Relaxed surfaces of Ni (Fm-3m)

Miller indices refer to the conventional cell with roughly a = 3.5 Å. A slab's termination, or an adsorbate's site, needn't be the most stable one. Unless it was free, the lattice is the bulk crystal's, which may come from another functional.

A (111) slab (Ni8, net moment 6 μB), relaxed in r2SCAN:
8
Lattice="2.4595 0 0 -1.2298 2.13 0 0 0 28.0374" pbc="T T F"
Ni 0 0 7.009
Ni 0 1.42 8.993
Ni 1.23 0.71 11.002
Ni 0 0 13.013
Ni 0 1.42 15.024
Ni 1.23 0.71 17.036
Ni 0 0 19.044
Ni 0 1.42 21.028

A (331) slab (Ni14, net moment 10.7 μB), relaxed in r2SCAN:
14
Lattice="2.4595 0 0 1.2298 5.3604 0 0 0 24.3537" pbc="T T F"
Ni 2.46 0.005 7.097
Ni 1.23 1.96 7.777
Ni 2.46 3.909 8.564
Ni 2.46 0.561 9.389
Ni 1.23 2.559 10.181
Ni 2.46 4.52 10.983
Ni 2.46 1.134 11.767
Ni 1.23 3.098 12.586
Ni 2.46 5.072 13.371
Ni 2.46 1.673 14.172
Ni 1.23 3.671 14.965
Ni 1.23 0.323 15.79
Ni 2.46 2.272 16.576
Ni 1.23 4.226 17.256

A (100) slab (Ni9, net moment 6.7 μB), relaxed in r2SCAN:
9
Lattice="2.4595 0 0 0 2.4595 0 0 0 27.8932" pbc="T T F"
Ni 0 0 7.047
Ni 1.23 1.23 8.716
Ni 0 0 10.472
Ni 1.23 1.23 12.21
Ni 0 0 13.947
Ni 1.23 1.23 15.683
Ni 0 0 17.422
Ni 1.23 1.23 19.177
Ni 0 0 20.846

A (110) slab (Ni26, net moment 19.7 μB), relaxed in r2SCAN:
26
Lattice="2.4595 0 0 0 6.9566 0 0 0 29.967" pbc="T T F"
Ni 0 0.001 7.141
Ni 1.23 1.777 8.222
Ni 1.23 5.184 8.227
Ni 0 0.002 9.436
Ni 0 3.48 9.429
Ni 1.23 1.748 10.687
Ni 1.23 5.211 10.689
Ni 0 0.002 11.903
Ni 0 3.479 11.912
Ni 1.23 1.734 13.14
Ni 1.23 5.223 13.138
Ni 0 0.002 14.375
Ni 0 3.477 14.367
Ni 1.23 1.741 15.599
Ni 1.23 5.216 15.591
Ni 0 3.483 16.827
Ni 0 6.951 16.829
Ni 1.23 1.738 18.055
Ni 1.23 5.215 18.064
Ni 0 0.006 19.278
Ni 0 3.469 19.28
Ni 1.23 1.738 20.538
Ni 1.23 5.215 20.531
Ni 0 0.033 21.74
Ni 0 3.44 21.745
Ni 1.23 5.216 22.826
